Relaxed structures from a DFT study of the coincidence interface of Ru(0001) with Si-terminated 3C-SiC(111)

They can include metastable forms and reference structures, such as a clean host or a free molecule. Learned potentials proposed many of the starting structures, and made any amorphous part.

A periodic cell (C63Ru84Si63), relaxed in r2SCAN with the first 30 atoms held:
210
Lattice="8.1126 4.6838 0.0002 -8.1126 4.6838 -0.0001 2.7047 -4.6837 32.5942" pbc="T T T"
Ru -1.766 1.611 0.905
Ru -5.816 3.943 0.905
Ru -0.408 3.943 0.905
Ru 5.001 3.943 0.905
Ru -3.107 3.954 0.905
Ru 2.301 3.954 0.905
Ru -4.471 6.294 0.905
Ru 0.938 6.294 0.905
Ru -0.403 8.637 0.905
Ru 0.944 1.608 0.959
Ru -1.76 6.292 0.959
Ru 3.648 6.292 0.959
Si 2.749 -1.525 30.985
Si 0.05 0.054 30.985
Si 5.459 0.054 30.985
Si -2.672 1.611 30.985
Si 2.737 1.611 30.985
Si 8.145 1.611 30.985
Si 0.045 3.159 30.985
Si 5.453 3.159 30.985
Si 2.754 4.737 30.985
C 3.648 -3.076 31.46
C 0.944 1.608 31.46
C 6.352 1.608 31.46
C 0.944 -1.515 31.635
C 6.352 -1.515 31.635
C 3.648 3.169 31.635
C -1.76 0.046 31.67
C 3.648 0.046 31.67
C 9.056 0.046 31.67
Ru 0.945 0.035 2.99
Ru -3.104 2.395 2.99
Ru -0.419 2.393 2.99
Ru 2.305 2.395 2.99
Ru 4.99 2.393 2.99
Ru -4.465 4.73 2.992
Ru -1.759 4.719 2.99
Ru 0.944 4.73 2.992
Ru 3.65 4.719 2.99
Ru 6.352 4.73 2.992
Ru -0.399 7.079 2.99
Ru 2.285 7.076 2.99
Ru -1.761 1.607 5.115
Ru 0.944 1.608 5.129
Ru 3.647 1.607 5.115
Ru -5.816 3.949 5.115
Ru -0.407 3.949 5.115
Ru 5.001 3.949 5.115
Ru -3.113 3.951 5.115
Ru 2.296 3.951 5.115
Ru 7.704 3.951 5.115
Ru -1.76 6.292 5.129
Ru 0.943 6.291 5.115
Ru 3.648 6.292 5.129
Ru 0.942 0.043 7.257
Ru -3.109 2.389 7.257
Ru -0.41 2.391 7.257
Ru 2.299 2.389 7.257
Ru 4.998 2.391 7.257
Ru -4.465 4.73 7.275
Ru -1.762 4.727 7.257
Ru 0.944 4.73 7.275
Ru 3.647 4.727 7.257
Ru 6.352 4.73 7.275
Ru -0.405 7.072 7.257
Ru 2.294 7.075 7.258
Ru -1.755 1.613 9.409
Ru 0.944 1.608 9.414
Ru 3.654 1.613 9.409
Ru -3.111 3.942 9.409
Ru 2.298 3.942 9.409
Ru 7.706 3.942 9.409
Ru -5.824 3.952 9.409
Ru -0.416 3.952 9.409
Ru 4.992 3.952 9.409
Ru -1.76 6.292 9.414
Ru 0.95 6.297 9.409
Ru 3.648 6.292 9.414
Ru -1.76 0.046 11.51
Ru 3.648 0.046 11.51
Ru 0.937 0.055 11.528
Ru -5.806 2.389 11.528
Ru -3.117 2.378 11.528
Ru -0.397 2.389 11.528
Ru 2.291 2.378 11.528
Ru 5.011 2.389 11.528
Ru 7.7 2.378 11.529
Ru -1.767 4.739 11.528
Ru 0.944 4.73 11.51
Ru 3.642 4.739 11.528
Ru 2.322 -0.763 13.581
Ru -0.396 -0.697 13.581
Ru -1.798 1.599 13.581
Ru 3.61 1.599 13.581
Ru -0.382 3.921 13.581
Ru 5.026 3.921 13.581
Ru -3.101 3.987 13.581
Ru 2.308 3.987 13.581
Ru 0.906 6.283 13.581
Ru -4.465 1.608 13.722
Ru 0.944 1.608 13.722
Ru 6.352 1.608 13.723
Si 2.722 -1.463 15.889
Si 0.009 -0.001 15.889
Si -2.604 1.603 15.889
Si 2.804 1.603 15.89
Si 0.018 3.221 15.889
Si 5.426 3.221 15.89
Si -2.695 4.683 15.889
Si 2.714 4.683 15.889
Si 0.1 6.287 15.889
C -4.465 1.608 16.434
C 0.944 1.608 16.434
C 6.352 1.608 16.434
C 0.944 -1.515 16.584
C -1.76 0.046 16.597
C 3.648 0.046 16.597
C -1.76 3.169 16.584
C 3.648 3.169 16.584
C 0.944 4.73 16.597
Si 0.944 -1.515 18.447
Si -4.465 1.608 18.395
Si 0.944 1.608 18.395
Si 6.352 1.608 18.395
Si -1.76 3.169 18.447
Si 3.648 3.169 18.447
Si -1.76 0.046 18.452
Si 3.648 0.046 18.452
Si 0.944 4.73 18.452
C 1.839 0.055 19.05
C -0.849 1.609 19.05
C 4.56 1.609 19.05
C -3.568 3.159 19.05
C 1.841 3.159 19.05
C 7.249 3.159 19.05
C -0.865 4.739 19.05
C 4.543 4.739 19.05
C 1.856 6.292 19.05
Si 1.841 0.052 20.94
Si -6.26 1.608 20.939
Si -0.852 1.608 20.94
Si 4.557 1.608 20.94
Si -3.566 3.163 20.94
Si 1.842 3.163 20.94
Si 7.251 3.163 20.94
Si -0.863 4.736 20.94
Si 4.545 4.736 20.94
C 2.745 -1.512 21.56
C 0.04 0.044 21.56
C 5.449 0.044 21.56
C -2.658 1.607 21.56
C 2.75 1.607 21.56
C 8.159 1.607 21.56
C 0.041 3.172 21.56
C 5.449 3.172 21.56
C 2.745 4.727 21.56
Si 2.746 -1.513 23.449
Si 0.041 0.045 23.449
Si 5.45 0.045 23.449
Si -2.66 1.608 23.449
Si 2.748 1.608 23.449
Si 8.157 1.608 23.449
Si 0.042 3.171 23.449
Si 5.45 3.171 23.449
Si 2.746 4.729 23.449
C 0.944 -1.515 24.071
C -1.76 0.046 24.072
C 3.648 0.046 24.072
C -4.465 1.608 24.065
C 0.944 1.608 24.065
C 6.352 1.608 24.065
C -1.76 3.169 24.071
C 3.648 3.169 24.071
C 0.944 4.73 24.072
Si 0.944 -1.515 25.96
Si -1.76 0.046 25.961
Si 3.648 0.046 25.961
Si -4.465 1.608 25.953
Si 0.944 1.608 25.953
Si 6.352 1.608 25.953
Si -1.76 3.169 25.96
Si 3.648 3.169 25.96
Si 0.944 4.73 25.961
C 1.849 -3.076 26.578
C -0.861 -1.519 26.578
C 4.548 -1.519 26.578
C -3.566 0.05 26.578
C 1.843 0.05 26.578
C 7.251 0.05 26.578
C -0.855 1.608 26.578
C 4.554 1.608 26.578
C 1.844 3.165 26.578
Si 1.849 -3.076 28.468
Si -0.86 -1.518 28.468
Si 4.548 -1.518 28.468
Si -3.565 0.049 28.468
Si 1.843 0.049 28.468
Si 7.252 0.049 28.468
Si -0.855 1.608 28.468
Si 4.553 1.608 28.468
Si 1.844 3.166 28.468
C 2.741 -1.5 29.085
C 0.032 0.034 29.085
C 5.441 0.034 29.085
C -2.646 1.605 29.085
C 2.763 1.605 29.085
C 8.171 1.605 29.085
C 0.036 3.184 29.085
C 5.445 3.184 29.085
C 2.737 4.717 29.085

A slab (C63Ru84Si63, net moment 8.9 μB), relaxed in r2SCAN with the first 30 atoms held:
210
Lattice="8.1126 4.6838 0 -8.1126 4.6838 0 0 0 43.4262" pbc="T T F"
Si 0.05 0.054 21.595
Si -2.672 1.611 21.595
Si 2.736 1.611 21.595
Si -5.364 3.159 21.595
Si 0.044 3.159 21.595
Si 5.453 3.159 21.595
Si -2.655 4.738 21.595
Si 2.754 4.738 21.595
Si 0.032 6.295 21.595
C 0.943 1.608 22.069
C -1.761 6.292 22.069
C 3.647 6.292 22.069
C -1.761 3.169 22.245
C 3.647 3.169 22.245
C 0.943 7.853 22.245
C -4.465 4.731 22.28
C 0.943 4.731 22.28
C 6.352 4.731 22.28
Ru -1.767 1.611 24.108
Ru -5.817 3.943 24.108
Ru -0.408 3.943 24.108
Ru 5 3.943 24.108
Ru -3.108 3.954 24.108
Ru 2.301 3.954 24.108
Ru -4.471 6.295 24.108
Ru 0.937 6.295 24.108
Ru -0.403 8.638 24.108
Ru 0.943 1.608 24.162
Ru -1.761 6.292 24.162
Ru 3.647 6.292 24.162
Si 0.042 0.047 6.542
Si -2.662 1.608 6.542
Si 2.746 1.608 6.542
Si -5.367 3.169 6.542
Si 0.042 3.169 6.542
Si 5.45 3.169 6.542
Si -2.662 4.731 6.542
Si 2.746 4.731 6.542
Si 0.042 6.292 6.542
C 0.943 1.608 7.142
C -1.761 3.169 7.142
C 3.647 3.169 7.142
C -4.465 4.731 7.142
C 0.943 4.731 7.142
C 6.352 4.731 7.142
C -1.761 6.292 7.142
C 3.647 6.292 7.142
C 0.943 7.853 7.142
Si 0.943 1.608 9.042
Si -1.761 3.169 9.042
Si 3.647 3.169 9.042
Si -4.465 4.731 9.042
Si 0.943 4.731 9.042
Si 6.352 4.731 9.042
Si -1.761 6.292 9.042
Si 3.647 6.292 9.042
Si 0.943 7.853 9.042
C -0.86 1.608 9.656
C -3.564 3.169 9.656
C 1.845 3.169 9.656
C -6.268 4.731 9.656
C -0.86 4.731 9.656
C 4.549 4.731 9.656
C -3.564 6.292 9.656
C 1.845 6.292 9.656
C -0.86 7.853 9.656
Si -0.86 1.608 11.55
Si -3.564 3.169 11.55
Si 1.845 3.169 11.55
Si -6.268 4.731 11.55
Si -0.86 4.731 11.55
Si 4.549 4.731 11.55
Si -3.564 6.292 11.55
Si 1.845 6.292 11.55
Si -0.86 7.853 11.55
C 0.042 0.046 12.166
C -2.662 1.608 12.166
C 2.746 1.608 12.166
C -5.367 3.17 12.166
C 0.042 3.17 12.166
C 5.45 3.17 12.166
C -2.663 4.73 12.166
C 2.746 4.73 12.166
C 0.042 6.292 12.166
Si 0.042 0.047 14.06
Si -2.662 1.608 14.06
Si 2.746 1.608 14.06
Si -5.367 3.169 14.06
Si 0.042 3.169 14.06
Si 5.45 3.169 14.06
Si -2.662 4.73 14.06
Si 2.746 4.73 14.06
Si 0.042 6.292 14.06
C 0.943 1.608 14.673
C -1.761 3.169 14.677
C 3.647 3.169 14.677
C -4.465 4.731 14.677
C 0.943 4.731 14.677
C 6.352 4.731 14.677
C -1.761 6.292 14.673
C 3.647 6.292 14.673
C 0.943 7.853 14.677
Si 0.943 1.608 16.565
Si -1.761 3.169 16.57
Si 3.647 3.169 16.57
Si -4.465 4.731 16.571
Si 0.943 4.731 16.571
Si 6.352 4.731 16.571
Si -1.761 6.292 16.565
Si 3.647 6.292 16.565
Si 0.943 7.853 16.57
C -0.856 1.609 17.185
C -3.565 3.166 17.185
C 1.843 3.166 17.185
C -6.27 4.734 17.185
C -0.862 4.734 17.185
C 4.546 4.734 17.185
C -3.56 6.292 17.185
C 1.849 6.292 17.185
C -0.861 7.849 17.185
Si -0.856 1.608 19.079
Si -3.565 3.166 19.079
Si 1.843 3.166 19.079
Si -6.27 4.733 19.079
Si -0.862 4.733 19.079
Si 4.547 4.733 19.079
Si -3.56 6.292 19.079
Si 1.848 6.292 19.079
Si -0.861 7.85 19.079
C 0.032 0.034 19.692
C -2.646 1.606 19.692
C 2.762 1.606 19.692
C -5.373 3.184 19.692
C 0.036 3.184 19.692
C 5.444 3.184 19.692
C -2.672 4.718 19.692
C 2.736 4.718 19.692
C 0.058 6.29 19.692
Ru -3.104 2.396 26.193
Ru -0.42 2.393 26.193
Ru 2.305 2.396 26.193
Ru -7.168 4.719 26.193
Ru -4.465 4.731 26.194
Ru -1.759 4.719 26.193
Ru 0.943 4.731 26.194
Ru 3.649 4.719 26.193
Ru 6.352 4.731 26.194
Ru -3.124 7.077 26.193
Ru -0.4 7.08 26.193
Ru 2.284 7.077 26.193
Ru -1.76 1.609 28.319
Ru 0.943 1.608 28.333
Ru -3.113 3.949 28.319
Ru 2.296 3.949 28.319
Ru -5.818 3.95 28.319
Ru -0.41 3.95 28.319
Ru 4.999 3.95 28.319
Ru -4.465 6.292 28.319
Ru -1.761 6.292 28.333
Ru 0.944 6.292 28.319
Ru 3.647 6.292 28.333
Ru -0.409 8.633 28.319
Ru -3.11 2.39 30.465
Ru -0.412 2.391 30.465
Ru 2.299 2.39 30.465
Ru -7.17 4.727 30.465
Ru -4.465 4.731 30.47
Ru -1.761 4.727 30.465
Ru 0.943 4.731 30.47
Ru 3.647 4.727 30.465
Ru 6.352 4.731 30.47
Ru -3.116 7.074 30.465
Ru -0.406 7.074 30.465
Ru 2.292 7.074 30.465
Ru -1.761 1.609 32.606
Ru 0.943 1.608 32.606
Ru -5.818 3.949 32.606
Ru -3.112 3.95 32.606
Ru -0.409 3.949 32.606
Ru 2.296 3.95 32.606
Ru 4.999 3.949 32.606
Ru -4.465 6.293 32.606
Ru -1.761 6.292 32.606
Ru 0.943 6.293 32.606
Ru 3.647 6.292 32.606
Ru -0.408 8.633 32.606
Ru -3.112 2.389 34.742
Ru -0.41 2.389 34.742
Ru 2.296 2.389 34.742
Ru -7.17 4.73 34.742
Ru -4.465 4.731 34.744
Ru -1.761 4.73 34.742
Ru 0.943 4.731 34.744
Ru 3.647 4.73 34.742
Ru 6.352 4.731 34.744
Ru -3.114 7.073 34.742
Ru -0.408 7.073 34.742
Ru 2.295 7.073 34.742
Ru -1.76 1.61 36.791
Ru 0.943 1.608 36.79
Ru -5.819 3.95 36.791
Ru -3.112 3.949 36.791
Ru -0.411 3.95 36.791
Ru 2.296 3.949 36.791
Ru 4.998 3.95 36.791
Ru -4.465 6.293 36.791
Ru -1.761 6.292 36.79
Ru 0.944 6.293 36.791
Ru 3.647 6.292 36.79
Ru -0.408 8.632 36.791
